Relaxed structures: Fm-3m KH(100) on I4/mmm Sr2TiO4(001)

5 cells of KH(100) on 5 of Sr2TiO4(001), with [03-1] along [2-10]; the film is strained by −2.4% and −2.4% in the plane and +0.5% along its normal. The learned potential PET-MAD placed the film on the substrate, for up to three pairs of terminations. DFT then relaxed up to 6 Å on each side of the interface, with the rest of the substrate held and the rest of the film rigid, and the same atoms of each slab alone.

The interface (35 H, 35 K, 60 O, 30 Sr and 15 Ti atoms), relaxed in r2SCAN+rVV10:
175
Lattice="3.8813 7.7626 0 -7.7626 3.8813 0 0 0 50.4" pbc="T T F"
O -3.888 3.88 7.084
O -0.007 3.88 7.084
O -3.888 7.762 7.084
O -0.007 7.762 7.084
O 3.874 7.762 7.084
Sr -1.936 1.946 7.25
Sr -5.817 5.828 7.25
Sr -1.936 5.828 7.25
Sr 1.946 5.828 7.25
Sr -1.936 9.709 7.25
Ti 0.002 0.004 9.023
O -3.884 1.941 9.036
O -0.003 1.942 9.036
O -5.825 3.882 9.037
Ti -3.879 3.885 9.023
O -1.944 3.882 9.037
Ti 0.002 3.885 9.023
O 1.937 3.883 9.037
O -3.884 5.823 9.036
O -0.003 5.823 9.036
Ti -3.879 7.767 9.023
O -1.944 7.764 9.037
Ti 0.002 7.767 9.023
O 1.937 7.764 9.037
O -3.884 9.704 9.036
Sr -1.939 1.944 10.882
Sr -5.82 5.825 10.882
Sr -1.939 5.825 10.882
Sr 1.942 5.825 10.882
Sr -1.939 9.706 10.882
O -3.886 3.882 11.037
O -0.005 3.882 11.037
O -3.886 7.764 11.037
O -0.005 7.763 11.037
O 3.876 7.763 11.037
O -1.941 1.941 13.35
O -5.822 5.822 13.35
O -1.941 5.822 13.35
O 1.941 5.822 13.35
O -1.941 9.703 13.35
Sr 0 0 13.508
Sr -3.881 3.881 13.508
Sr 0 3.881 13.508
Sr -3.881 7.763 13.508
Sr 0 7.763 13.508
O -3.881 1.941 15.339
Ti -1.941 1.941 15.339
O 0 1.941 15.339
O -5.822 3.881 15.339
O -1.941 3.881 15.339
O 1.941 3.881 15.339
Ti -5.822 5.822 15.339
O -3.881 5.822 15.339
Ti -1.941 5.822 15.339
O 0 5.822 15.339
Ti 1.941 5.822 15.339
O -1.941 7.763 15.339
O 1.941 7.763 15.339
O -3.881 9.703 15.339
Ti -1.941 9.703 15.339
Sr 0 0 17.17
Sr -3.881 3.881 17.17
Sr 0 3.881 17.17
Sr -3.881 7.763 17.17
Sr 0 7.763 17.17
O -1.941 1.941 17.329
O -5.822 5.822 17.329
O -1.941 5.822 17.329
O 1.941 5.822 17.329
O -1.941 9.703 17.329
O -7.762 3.881 19.632
O -3.881 3.876 19.632
O 0.005 3.881 19.632
O -3.884 7.762 19.632
O 0 7.766 19.632
Sr -1.94 1.939 19.789
Sr -5.822 5.821 19.789
Sr -1.94 5.822 19.786
Sr 1.942 5.822 19.789
Sr -1.94 9.704 19.789
O -3.88 1.94 21.631
O 0.002 1.942 21.626
Ti -7.762 3.881 21.631
O -5.819 3.88 21.626
Ti -3.879 3.88 21.628
O -1.939 3.881 21.618
Ti 0.001 3.882 21.628
O -3.88 5.82 21.619
O 0 5.822 21.619
O -5.821 7.762 21.631
Ti -3.881 7.761 21.628
O -1.941 7.761 21.619
Ti -0.001 7.763 21.628
O 1.94 7.763 21.625
O -3.881 9.701 21.626
Sr -1.935 1.934 23.429
Sr -5.827 5.816 23.43
Sr -1.94 5.822 23.414
Sr 1.948 5.826 23.43
Sr -1.945 9.708 23.43
O 0.001 0 23.582
O -3.869 3.889 23.592
O -0.008 3.892 23.592
O -3.872 7.75 23.592
O -0.01 7.753 23.592
H -1.944 1.886 26.039
H -5.872 5.824 26.037
H 1.995 5.817 26.037
H -1.937 9.754 26.034
H -1.94 5.823 26.106
K -7.761 3.882 26.196
K -3.811 3.874 26.159
K 0.005 3.948 26.158
K -3.886 7.694 26.161
K -0.066 7.765 26.16
K -1.939 5.851 29.198
H 0.002 0.029 29.251
K 0.437 2.697 29.287
H -2.362 3.17 29.292
K -5.094 3.48 29.284
H 0.743 5.43 29.296
H -4.621 6.278 29.295
K 1.216 8.23 29.279
H -1.515 8.535 29.298
K -4.314 9.007 29.278
K 0.002 0.031 32.092
H 0.39 2.748 32.092
K -2.327 3.136 32.092
H -5.044 3.524 32.092
K 0.778 5.464 32.092
H -1.939 5.853 32.092
K -4.656 6.241 32.092
H 1.166 8.181 32.092
K -1.55 8.569 32.092
H -4.267 8.958 32.092
H 0.002 0.031 34.918
K 0.39 2.748 34.918
H -2.327 3.136 34.918
K -5.044 3.524 34.918
H 0.778 5.464 34.918
K -1.939 5.853 34.918
H -4.656 6.241 34.918
K 1.166 8.181 34.918
H -1.55 8.569 34.918
K -4.267 8.958 34.918
K 0.002 0.031 37.745
H 0.39 2.748 37.745
K -2.327 3.136 37.745
H -5.044 3.524 37.745
K 0.778 5.464 37.745
H -1.939 5.853 37.745
K -4.656 6.241 37.745
H 1.166 8.181 37.745
K -1.55 8.569 37.745
H -4.267 8.958 37.745
H 0.002 0.037 40.555
K 0.394 2.752 40.553
H -2.326 3.142 40.555
K -5.04 3.528 40.553
H 0.779 5.47 40.555
K -1.935 5.857 40.553
H -4.655 6.247 40.555
K 1.17 8.186 40.553
H -1.55 8.575 40.555
K -4.264 8.962 40.553
H 0.377 2.745 43.34
H -5.057 3.522 43.34
H -1.952 5.851 43.34
H 1.153 8.179 43.34
H -4.28 8.956 43.34
K -0.003 0.031 43.393
K -2.332 3.136 43.393
K 0.773 5.465 43.393
K -4.661 6.241 43.393
K -1.556 8.57 43.393

The strained slab of Fm-3m KH(100) alone (35 H and 35 K atoms), relaxed in r2SCAN+rVV10:
70
Lattice="3.8813 7.7626 0 -7.7626 3.8813 0 0 0 30.24" pbc="T T F"
K 0.009 0.022 6.65
K -2.322 3.123 6.642
K -4.653 6.232 6.646
H 0.386 2.733 6.698
H -5.049 3.499 6.701
K 0.78 5.456 6.652
H -1.947 5.833 6.702
H 1.166 8.16 6.705
K -1.544 8.555 6.659
H -4.269 8.943 6.707
H 0.005 0.024 9.492
K 0.394 2.745 9.492
H -2.331 3.123 9.484
K -5.045 3.508 9.488
H 0.776 5.458 9.49
K -1.94 5.836 9.492
H -4.664 6.229 9.483
K 1.173 8.171 9.494
H -1.553 8.55 9.495
K -4.262 8.949 9.492
K 0.008 0.025 12.297
H 0.396 2.742 12.297
K -2.321 3.13 12.297
H -5.037 3.518 12.297
K 0.784 5.459 12.297
H -1.932 5.847 12.297
K -4.649 6.235 12.297
H 1.173 8.176 12.297
K -1.544 8.564 12.297
H -4.261 8.952 12.297
H 0.008 0.025 15.124
K 0.396 2.742 15.124
H -2.321 3.13 15.124
K -5.037 3.518 15.124
H 0.784 5.459 15.124
K -1.932 5.847 15.124
H -4.649 6.235 15.124
K 1.173 8.176 15.124
H -1.544 8.564 15.124
K -4.261 8.952 15.124
K 0.008 0.025 17.95
H 0.396 2.742 17.95
K -2.321 3.13 17.95
H -5.037 3.518 17.95
K 0.784 5.459 17.95
H -1.932 5.847 17.95
K -4.649 6.235 17.95
H 1.173 8.176 17.95
K -1.544 8.564 17.95
H -4.261 8.952 17.95
H 0.009 0.031 20.76
K 0.4 2.747 20.759
H -2.32 3.136 20.76
K -5.034 3.523 20.759
H 0.785 5.465 20.76
K -1.929 5.852 20.759
H -4.649 6.241 20.76
K 1.176 8.181 20.759
H -1.544 8.57 20.76
K -4.258 8.957 20.759
H 0.383 2.74 23.545
H -5.051 3.517 23.545
H -1.945 5.845 23.545
H 1.16 8.174 23.545
H -4.274 8.95 23.545
K 0.003 0.026 23.598
K -2.326 3.131 23.598
K 0.779 5.46 23.598
K -4.655 6.236 23.598
K -1.55 8.565 23.598
